Relaxed surfaces of Y2GeO5 (C2/c)

Miller indices refer to the conventional cell with roughly a = 11.4 Å, b = 11.2 Å, c = 11.2 Å, beta = 95.3°. A slab's termination, or an adsorbate's site, needn't be the most stable one. Unless it was free, the lattice is the bulk crystal's, which may come from another functional.

A (100) slab (12 Ge, 60 O and 24 Y atoms), relaxed in r2SCAN:
96
Lattice="11.2437 0 0 0 11.2704 0 0 0 25.623" pbc="T T F"
O 3.08 0.058 7.621
O 8.164 5.694 7.621
O 5.401 3.866 7.696
O 5.843 9.501 7.696
Y 3.824 2.175 8.113
O 2.503 3.878 8.137
Y 7.42 7.81 8.113
O 8.741 9.513 8.137
Ge 6.749 4.832 8.292
Y 3.757 5.624 8.349
Ge 4.494 10.467 8.292
Y 7.486 11.259 8.349
O 8.827 1.578 8.513
O 2.416 7.214 8.513
O 5.43 0.702 8.64
O 5.814 6.338 8.64
O 7.564 4.08 9.632
O 3.68 9.715 9.632
Y 9.526 5.329 9.702
Y 1.718 10.964 9.702
O 10.663 3.295 9.826
O 0.581 8.93 9.826
Ge 9.766 1.769 9.948
Ge 1.477 7.404 9.948
O 2.696 1.762 9.95
O 8.547 7.397 9.95
O 10.799 0.316 10.073
Y 1.549 3.789 10.119
O 0.444 5.951 10.073
Y 9.694 9.424 10.119
O 3.493 5.011 10.447
O 7.751 10.647 10.447
O 8.796 1.957 11.429
O 2.447 7.592 11.429
Y 7.252 3.614 11.746
Y 3.992 9.249 11.746
O 5.209 0.023 11.807
O 8.884 5.221 11.8
O 6.035 5.658 11.807
O 2.36 10.856 11.8
Ge 4.466 4.895 11.896
Ge 6.778 10.53 11.896
O 5.038 3.208 11.975
O 6.206 8.843 11.975
Y 3.598 1.509 12.056
Y 7.645 7.145 12.056
O 1.968 3.125 12.27
O 9.276 8.761 12.27
O 3.654 5.395 13.353
O 7.589 11.03 13.353
Y 9.22 1.375 13.567
O 0.584 5.312 13.648
Y 2.024 7.01 13.567
O 10.66 10.947 13.648
Ge 1.156 3.625 13.727
Ge 10.088 9.26 13.727
O 10.83 2.862 13.816
O 7.981 3.299 13.823
O 0.413 8.497 13.816
O 3.262 8.934 13.823
Y 9.613 4.906 13.877
Y 1.63 10.541 13.877
O 3.175 0.928 14.194
O 8.069 6.563 14.194
O 2.129 3.508 15.176
O 9.115 9.144 15.176
Y 4.072 4.731 15.504
Y 7.171 10.366 15.504
O 5.178 2.569 15.55
O 6.066 8.204 15.55
Ge 4.145 1.116 15.675
O 8.318 1.123 15.673
O 2.926 6.758 15.673
Ge 7.099 6.751 15.675
O 6.203 5.225 15.797
O 5.041 10.86 15.797
Y 7.34 3.191 15.921
Y 3.904 8.826 15.921
O 9.301 4.44 15.991
O 1.942 10.075 15.991
O 11.052 2.182 16.983
O 0.192 7.817 16.983
O 3.205 1.306 17.11
O 8.038 6.942 17.11
Y 1.864 2.896 17.274
Ge 10.116 3.688 17.331
Y 9.379 8.531 17.274
Ge 1.128 9.323 17.331
Y 9.446 0.71 17.51
O 3.119 4.642 17.486
Y 1.798 6.345 17.51
O 8.124 10.277 17.486
O 0.221 4.654 17.927
O 11.023 10.289 17.927
O 8.701 2.826 18.002
O 2.542 8.461 18.002

A (20-1) slab (12 Ge, 60 O and 24 Y atoms), relaxed in r2SCAN:
96
Lattice="11.2437 0 0 5.6219 12.1281 0 0 0 25.6474" pbc="T T F"
O 8.867 9.874 7.721
O 10.814 12.118 7.708
O 8.442 1.767 7.782
O 3.145 5.729 7.837
O 10.879 3.457 8.038
Y 12.838 4.227 8.289
Y 7.225 0.096 8.356
O 5.964 6.786 8.389
Y 7.633 8.279 8.354
Ge 9.991 10.877 8.604
Ge 9.679 2.446 8.788
O 14.238 10.627 8.849
Ge 4.383 6.195 8.949
O 8.749 6.598 8.901
O 2.547 2.493 8.955
O 11.354 10.032 9.365
Y 7.307 5.071 9.49
O 10.583 1.142 9.637
Y 1.563 0.719 9.736
Y 13.189 8.918 9.696
O 5.044 4.776 9.846
O 9.025 11.609 9.925
O 8.801 3.474 9.973
O 3.706 7.396 10.057
O 11.819 7.227 10.329
O 13.125 4.681 10.416
O 8.053 8.748 10.418
O 7.692 0.602 10.461
O 6.125 10.81 10.614
Y 15.215 11.458 10.633
Y 3.641 3.245 10.768
Y 9.616 7.159 10.862
O 5.201 1.783 11.229
O 7.942 5.684 11.439
Ge 12.368 5.913 11.379
O 14.113 9.601 11.548
O 2.323 1.474 11.575
Ge 7.08 9.663 11.556
Ge 6.752 1.194 11.796
O 10.791 5.402 11.949
Y 9.58 12.095 12.062
Y 9.217 3.86 12.167
Y 4.022 7.741 12.268
O 6.138 8.432 12.405
O 13.386 6.509 12.658
O 8.048 10.559 12.697
O 11.777 11.918 12.711
O 7.567 2.375 12.777
O 10.71 2.377 12.937
O 14.921 11.919 12.87
O 3.195 3.735 12.951
O 9.102 7.785 12.99
O 5.106 5.862 13.243
Y 7.222 6.553 13.38
Y 13.271 10.435 13.48
Y 1.664 2.199 13.585
O 11.697 8.892 13.699
Ge 10.114 0.973 13.851
O 3.298 0.692 14.072
Ge 4.164 4.632 14.092
O 8.374 4.693 14.099
O 14.545 8.61 14.209
Ge 10.119 8.381 14.269
O 0.42 0.383 14.419
Y 12.872 7.135 14.785
Y 7.603 11.049 14.879
Y 7.272 2.836 15.014
O 5.119 3.484 15.034
O 9.174 1.564 15.187
O 3.191 5.547 15.23
O 9.363 9.613 15.232
O 10.668 7.068 15.319
O 7.537 6.898 15.59
O 2.218 2.685 15.722
O 13.687 10.82 15.674
O 6.199 9.518 15.802
Y 4.059 1.447 15.911
O 6.282 1.024 16.011
Y 9.298 5.376 15.951
Y 15.18 9.224 16.158
O 11.133 4.262 16.283
O 13.739 7.697 16.746
Ge 6.861 8.1 16.698
O 8.696 11.801 16.692
O 8.25 3.667 16.798
Ge 12.808 11.848 16.86
Ge 12.497 3.417 17.044
Y 9.641 2.07 17.291
Y 3.611 6.015 17.294
O 5.279 7.508 17.258
Y 9.65 10.067 17.358
O 11.609 10.837 17.609
O 8.099 8.565 17.81
O 8.424 0.399 17.866
O 11.673 2.176 17.94
O 2.377 4.42 17.926

A (111) slab (12 Ge, 60 O and 24 Y atoms), relaxed in r2SCAN:
96
Lattice="8.0047 0 0 0.8826 14.2379 0 0 0 27.5201" pbc="T T F"
O 2.983 1.642 7.53
O 0.728 11.261 8.074
O 6.412 0.086 8.152
O 4.321 9.555 8.156
Ge 7.682 12.596 8.534
O 0.282 2.412 8.629
Ge 2.052 2.686 8.564
O 1.76 4.476 8.631
O 5.973 12.18 8.57
O 3.287 7.299 8.716
Y 2.043 9.54 8.697
Y 4.147 0.179 8.831
O 6.177 6.723 8.804
Ge 4.891 7.983 8.837
Y 7.452 4.457 9.046
O 2.835 2.158 10.045
Y 4.927 10.914 9.958
Y 7.298 1.065 10.066
O 8.383 13.059 10.105
Y 2.272 6.088 10.151
O 1.075 8.217 10.159
O 4.039 13.068 10.346
O 5.471 8.758 10.358
O 2.765 10.499 10.48
O 6.511 3.272 10.606
O 5.216 0.739 10.711
O 8.199 5.499 10.756
Y 7.121 7.487 10.942
Y 2.079 12.572 11.285
Y 4.378 2.705 11.43
O 3.573 4.773 11.411
O 0.654 0.597 11.841
O 5.982 11.41 11.824
O 3.222 7.306 11.965
Y 2.002 9.127 12.155
Y 5.234 13.576 12.237
O 5.913 6.067 12.257
O 0.804 11.048 12.398
Y 7.356 4.326 12.515
Ge 4.197 5.98 12.553
O 3.299 1.25 12.789
O 8.163 8.055 12.854
Ge 1.573 1.409 13.098
Ge 7.235 11.405 13.05
O 3.379 12.642 13.133
O 1.12 3.126 13.257
O 5.595 3.192 13.329
O 7.043 13.098 13.587
O 3.177 9.899 13.933
O 3.743 5.567 14.191
O 8.218 5.633 14.263
Ge 7.764 7.35 14.422
O 6.841 10.355 14.387
Ge 2.985 11.592 14.47
O 1.174 0.705 14.666
O 6.039 7.51 14.731
Ge 5.141 2.78 14.967
Y 1.982 4.434 15.005
O 1.412 11.95 15.122
O 3.425 2.692 15.263
Y 4.986 9.421 15.283
Y 8.219 13.87 15.365
O 6.115 1.453 15.555
O 0.679 8.162 15.679
O 4.238 11.587 15.696
O 5.764 3.987 16.109
Y 4.959 6.054 16.09
Y 8.141 10.426 16.235
Y 2.217 1.272 16.578
O 1.139 3.26 16.764
O 4.122 8.02 16.809
O 2.827 5.487 16.914
O 7.455 12.498 17.04
O 3.867 0.001 17.162
O 6.181 9.929 17.174
O 0.258 0.542 17.361
Y 7.066 2.671 17.369
O 1.837 9.938 17.415
O 6.503 6.601 17.476
Y 2.04 7.694 17.454
Y 5.293 12.084 17.562
Y 1.886 4.302 18.474
Ge 4.446 0.777 18.683
O 3.161 2.036 18.716
Y 5.19 8.581 18.689
O 6.051 1.46 18.804
Y 8.177 13.457 18.823
O 7.577 4.284 18.889
O 1.051 6.347 18.891
O 4.247 10.817 18.95
Ge 7.285 6.073 18.956
Ge 2.538 10.401 18.986
O 2.926 8.673 19.368
O 1.487 11.736 19.446
O 5.9 13.442 19.364
O 6.355 7.117 19.99

A (023) slab (24 Ge, 120 O and 48 Y atoms), relaxed in r2SCAN:
192
Lattice="11.3966 0 0 -4.6103 20.2555 0 0 0 28.9843" pbc="T T F"
O 9.098 0.764 8.189
O 9.092 9.085 8.419
O 4.818 9.146 8.619
O 7.208 15.649 8.567
O 8.572 4.62 9.082
O 6.88 11.278 9.1
Ge 10.483 0.935 9.233
O -0.086 2.501 9.241
O 1.448 5.41 9.166
O 5.626 5.398 9.332
Y -2.39 11.051 9.321
O -0.161 11.848 9.296
O -4.107 20.077 9.316
O -1.756 18.447 9.36
O 6.414 2.69 9.46
Y -0.712 4.548 9.455
Ge 5.349 10.58 9.469
O 3.993 11.784 9.47
O 5.402 17.991 9.531
O 2.526 18.612 9.601
Y 7.414 0.771 9.661
Ge 7.009 4.302 9.748
Y 3.471 4.824 9.668
O -2.461 13.412 9.739
Y -3.904 17.65 9.651
Y 2.605 0.201 9.833
O -0.827 7.021 9.842
Y 1.82 11.264 9.818
Ge 9.202 8.137 9.865
Ge 7.625 14.604 9.873
Y 0.353 18.116 9.907
Y 5.541 7.617 10.013
O 4.835 0.022 10.146
Y 1.311 7.356 10.133
Y -0.377 13.792 10.336
Y 4.063 13.925 10.279
Ge 3.908 17.758 10.287
O 3.451 6.811 10.431
O 7.74 7.375 10.479
O 3.606 16.021 10.543
O 9.433 0.871 10.688
O 1.887 13.183 10.726
O 6.224 13.855 10.702
O 0.093 15.946 10.733
O -3.173 15.907 10.926
O -1.922 9.553 10.991
O 5.484 9.804 11.081
O 1.602 9.591 11.181
O 7.176 4.478 11.535
O -0.577 4.48 11.646
O 3.27 4.23 11.69
O 2.718 0.233 11.992
O 7.061 0.857 12.041
O 4.032 18.201 12.032
O 0.529 18.162 12.136
O 1.223 6.658 12.164
O -3.609 18.32 12.194
O 5.491 7.122 12.279
Y 5.014 0.154 12.444
Ge 0.334 16.435 12.445
O -0.285 13.304 12.457
O 4.012 13.909 12.452
Y 7.57 6.421 12.586
Y 9.115 0.075 12.652
O -0.053 0.642 12.74
Ge -0.259 5.866 12.704
Y 3.473 6.409 12.698
O 9.782 6.945 12.84
Y 6.176 13.469 12.946
O -3.054 13.944 12.931
Y 3.975 16.186 12.936
Ge -3.27 19.875 12.938
Ge 1.884 9.583 12.958
Y 1.933 13.378 13.032
O 1.772 15.623 13.024
Y -3.224 16.321 13.042
O 4.883 2.338 13.058
Y 7.095 2.907 13.098
Y -0.165 2.813 13.206
Ge 3.491 3.366 13.237
O 3.293 8.585 13.2
Y -1.754 9.211 13.19
Y 5.502 9.233 13.161
O 6.063 15.65 13.443
Ge -1.682 13.067 13.504
O -1.002 16.153 13.521
O 9.133 2.213 13.562
O 7.573 8.492 13.645
O 2.178 11.22 13.602
O 2.048 2.546 13.729
O -1.987 11.358 13.686
O 0.462 9.016 13.795
O 5.665 11.397 13.8
O 0.058 4.988 14.168
O 3.774 4.794 14.259
O 7.256 5.012 14.322
O -2.904 19.838 14.662
O 0.578 20.056 14.725
O 4.294 19.862 14.816
O -1.313 13.453 15.184
O 3.89 15.834 15.19
O 6.914 2.049 15.256
O 6.339 13.492 15.298
O -3.221 16.358 15.339
O -0.17 2.382 15.422
O 2.174 13.63 15.382
O 5.354 8.697 15.463
O -1.711 9.2 15.542
Ge 6.034 11.783 15.48
Ge 5.472 1.229 15.747
Y 9.128 1.782 15.778
Y -1.15 15.617 15.823
Y 6.107 15.639 15.795
O 1.059 16.265 15.785
Y 1.868 1.687 15.887
O 4.079 2.256 15.926
Y 7.576 8.529 15.943
Ge 7.622 4.975 16.047
Y 0.378 8.664 16.048
O 2.58 9.227 15.96
Y -1.824 11.381 16.038
Y 2.419 11.472 15.952
Ge 2.468 15.267 16.026
O 7.406 10.906 16.053
O 5.966 17.905 16.144
O 9.015 3.952 16.244
Y -0.153 4.519 16.332
Y 0.879 18.441 16.286
Ge 4.611 18.984 16.281
Y -3.218 18.429 16.399
Y 3.948 4.44 16.541
Ge 4.019 8.415 16.54
O 0.34 10.941 16.532
O 4.637 11.546 16.527
O -1.139 17.728 16.706
O 7.961 6.53 16.79
O 3.824 6.688 16.848
O 3.129 18.192 16.82
O 1.901 3.737 16.943
O 6.244 4.361 16.993
O 0.32 6.649 16.953
O 9.539 0.114 17.339
O 5.692 0.365 17.294
O 1.787 0.116 17.449
O 2.75 15.259 17.804
O -1.132 15.046 17.903
O 6.274 15.297 17.994
O 7.525 8.943 18.058
O -0.47 3.723 18.297
O 4.259 8.904 18.251
O -1.872 10.995 18.282
O 2.465 11.667 18.258
O 0.746 8.829 18.441
O -3.388 17.475 18.505
Y 4.729 11.058 18.648
O 0.901 18.039 18.553
Ge 0.444 7.092 18.698
Y 0.29 10.925 18.705
O 4.127 4.573 18.838
Y 3.041 17.494 18.851
Y -1.189 17.233 18.972
Y 3.999 6.734 19.077
Ge 8.124 10.246 19.112
Ge 6.547 16.713 19.119
O 5.179 17.829 19.142
Ge 1.953 0.293 19.236
Y 6.358 4.393 19.151
O 6.813 11.438 19.245
Y 2.532 13.586 19.167
Y 1.548 3.823 19.324
Y 8.256 7.2 19.334
Y 0.881 20.026 19.317
O 1.826 6.238 19.384
Y 9.674 0.046 19.53
O 2.548 1.904 19.524
O -1.05 6.859 19.453
O 0.359 13.066 19.514
Ge -0.997 14.27 19.515
O 6.109 6.403 19.625
O 9.049 2.094 19.743
O 8.459 4.773 19.668
O 4.513 13.002 19.688
Y 6.742 13.799 19.663
O -1.274 19.452 19.652
Ge 9.876 3.66 19.751
O 2.904 19.44 19.818
O -2.528 13.572 19.884
O -4.22 20.23 19.902
O 8.541 9.201 20.417
O -0.465 15.704 20.365
O 6.657 15.765 20.566
O -0.136 3.831 20.795
